Relaxed surfaces of TiFe6Ga6 (Immm)

Miller indices refer to the conventional cell with roughly a = 5.0 Å, b = 8.4 Å, c = 8.5 Å. A slab's termination, or an adsorbate's site, needn't be the most stable one. Unless it was free, the lattice is the bulk crystal's, which may come from another functional.

A (010) slab (12 Fe, 12 Ga and 2 Ti atoms, net moment 26.5 μB), relaxed in r2SCAN with the first 13 atoms held:
26
Lattice="4.9547 0 0 0 8.5366 0 0 0 21.6034" pbc="T T F"
Ti 0 0 10.046
Ga 2.477 1.469 10.046
Ga 0 2.884 10.046
Ga 0 5.653 10.046
Ga 2.477 7.068 10.046
Ga 2.477 4.268 11.558
Fe 2.477 0 12.103
Fe 1.239 2.134 12.15
Fe 3.716 2.134 12.15
Fe 1.239 6.402 12.15
Fe 3.716 6.402 12.15
Fe 0 4.268 12.196
Ga 0 0 12.741
Ga 0 0 7.223
Ga 2.477 4.268 7.613
Fe 0 4.268 7.904
Fe 2.477 0 8.01
Fe 1.217 2.089 7.963
Fe 3.738 2.089 7.963
Fe 1.217 6.447 7.963
Fe 3.738 6.447 7.963
Ti 2.477 4.268 14.082
Ga 2.477 1.396 14.298
Ga 0 2.871 14.296
Ga 0 5.665 14.296
Ga 2.477 7.14 14.298

A (010) slab (12 Fe, 12 Ga and 2 Ti atoms, net moment 26.1 μB), relaxed in r2SCAN with the first 13 atoms held:
26
Lattice="4.9547 0 0 0 8.5366 0 0 0 21.6034" pbc="T T F"
Ga 2.477 1.396 6.055
Ga 0 2.871 6.058
Ga 0 5.665 6.058
Ga 2.477 7.14 6.055
Ti 2.477 4.268 6.271
Ga 0 0 7.612
Fe 1.239 2.134 8.204
Fe 3.716 2.134 8.204
Fe 0 4.268 8.157
Fe 1.239 6.402 8.204
Fe 3.716 6.402 8.204
Fe 2.477 0 8.25
Ga 2.477 4.268 8.796
Ga 2.477 1.527 10.274
Ga 0 2.913 10.279
Ga 0 5.624 10.279
Ga 2.477 7.009 10.274
Ti 0 0 10.518
Fe 2.477 0 12.303
Fe 1.209 2.079 12.377
Fe 3.746 2.079 12.377
Fe 0 4.268 12.426
Fe 1.209 6.457 12.377
Fe 3.746 6.457 12.377
Ga 2.477 4.268 12.731
Ga 0 0 13.225

A (010) slab with N added as an adsorbate (12 Fe, 12 Ga, 1 N and 2 Ti atoms, net moment 26.5 μB), relaxed in r2SCAN with the first 13 atoms held:
27
Lattice="4.9547 0 0 0 8.5366 0 0 0 21.6034" pbc="T T F"
Ga 0 0 5.973
Ga 2.477 4.268 6.363
Fe 1.217 2.089 6.713
Fe 3.738 2.089 6.713
Fe 0 4.268 6.654
Fe 1.217 6.447 6.713
Fe 3.738 6.447 6.713
Fe 2.477 0 6.76
Ti 0 0 8.796
Ga 2.477 1.469 8.796
Ga 0 2.884 8.796
Ga 0 5.653 8.796
Ga 2.477 7.068 8.796
Ga 2.461 4.292 10.351
Fe 2.496 0.012 10.906
Fe 1.245 2.134 10.866
Fe 3.721 2.145 10.891
Fe 4.934 4.272 10.878
Fe 3.734 6.423 10.858
Fe 1.24 6.421 10.968
Ga 0.005 0.026 11.51
Ga 0.097 2.835 12.997
Ti 2.578 4.423 13.014
Ga 0.122 5.576 13.044
Ga 2.508 1.497 13.068
Ga 2.488 7.302 13.079
N 3.377 5.801 13.919

A (010) slab with N added as an adsorbate (12 Fe, 12 Ga, 1 N and 2 Ti atoms, net moment 25.3 μB), relaxed in r2SCAN with the first 13 atoms held:
27
Lattice="4.9547 0 0 0 8.5366 0 0 0 21.6034" pbc="T T F"
Ga 2.477 1.396 6.055
Ga 0 2.871 6.058
Ga 0 5.665 6.058
Ga 2.477 7.14 6.055
Ti 2.477 4.268 6.271
Ga 0 0 7.612
Fe 1.239 2.134 8.204
Fe 3.716 2.134 8.204
Fe 0 4.268 8.157
Fe 1.239 6.402 8.204
Fe 3.716 6.402 8.204
Fe 2.477 0 8.25
Ga 2.477 4.268 8.796
Ga 2.477 1.509 10.269
Ga 0 2.929 10.276
Ga 0 5.646 10.306
Ga 2.477 7.008 10.3
Ti 0 0.053 10.471
Fe 2.477 0.007 12.311
Fe 1.212 2.083 12.365
Fe 3.743 2.083 12.365
Ga 2.477 4.233 12.388
Fe 0 4.261 12.432
Fe 1.224 6.469 12.428
Fe 3.73 6.469 12.428
Ga 0 0.072 13.195
N 0.001 5.682 13.503

A (010) slab (12 Fe, 12 Ga and 2 Ti atoms, net moment 26.5 μB), relaxed in r2SCAN with the first 13 atoms held:
26
Lattice="4.9547 0 0 0 8.5366 0 0 0 21.6034" pbc="T T F"
Ga 0 0 5.973
Ga 2.477 4.268 6.363
Fe 1.217 2.089 6.713
Fe 3.738 2.089 6.713
Fe 0 4.268 6.654
Fe 1.217 6.447 6.713
Fe 3.738 6.447 6.713
Fe 2.477 0 6.76
Ti 0 0 8.796
Ga 2.477 1.469 8.796
Ga 0 2.884 8.796
Ga 0 5.653 8.796
Ga 2.477 7.068 8.796
Ga 2.477 4.268 10.102
Fe 2.477 0 10.904
Fe 1.24 2.14 10.901
Fe 3.715 2.139 10.901
Fe 0 4.268 10.872
Fe 1.24 6.397 10.9
Fe 3.715 6.397 10.901
Ga 0 0 11.522
Ti 2.477 4.269 12.665
Ga 0 2.907 13.022
Ga 0 5.63 13.022
Ga 2.477 1.422 13.062
Ga 2.477 7.114 13.062

A (010) slab with O added as an adsorbate (12 Fe, 12 Ga, 1 O and 2 Ti atoms, net moment 26.5 μB), relaxed in r2SCAN with the first 13 atoms held:
27
Lattice="4.9547 0 0 0 8.5366 0 0 0 21.6034" pbc="T T F"
Ga 0 0 5.973
Ga 2.477 4.268 6.363
Fe 1.217 2.089 6.713
Fe 3.738 2.089 6.713
Fe 0 4.268 6.654
Fe 1.217 6.447 6.713
Fe 3.738 6.447 6.713
Fe 2.477 0 6.76
Ti 0 0 8.796
Ga 2.477 1.469 8.796
Ga 0 2.884 8.796
Ga 0 5.653 8.796
Ga 2.477 7.068 8.796
Ga 2.443 4.291 10.276
Fe 2.483 0.01 10.879
Fe 1.24 2.138 10.893
Fe 3.71 2.151 10.902
Fe 4.919 4.275 10.898
Fe 1.233 6.425 10.942
Fe 3.713 6.415 10.875
Ga 4.937 0.023 11.51
Ti 2.595 4.352 12.932
Ga 0.096 2.868 13.018
Ga 0.163 5.603 13.048
Ga 2.511 1.471 13.09
Ga 2.372 7.298 13.102
O 3.39 5.754 13.921

A (010) slab with O added as an adsorbate (12 Fe, 12 Ga, 1 O and 2 Ti atoms, net moment 26.9 μB), relaxed in r2SCAN with the first 13 atoms held:
27
Lattice="4.9547 0 0 0 8.5366 0 0 0 21.6034" pbc="T T F"
Ga 2.477 1.396 6.055
Ga 0 2.871 6.058
Ga 0 5.665 6.058
Ga 2.477 7.14 6.055
Ti 2.477 4.268 6.271
Ga 0 0 7.612
Fe 1.239 2.134 8.204
Fe 3.716 2.134 8.204
Fe 0 4.268 8.157
Fe 1.239 6.402 8.204
Fe 3.716 6.402 8.204
Fe 2.477 0 8.25
Ga 2.477 4.268 8.796
Ga 2.477 7.035 10.249
Ga 2.477 1.543 10.329
Ga 0 2.868 10.289
Ga 0 5.585 10.275
Ti 0 8.472 10.47
Fe 1.215 6.464 12.327
Fe 3.74 6.464 12.327
Fe 2.477 8.515 12.301
Ga 2.477 4.327 12.361
Fe 1.218 2.071 12.465
Fe 3.736 2.071 12.465
Fe 0 4.284 12.461
Ga 0 8.442 13.197
O 0 2.899 13.687
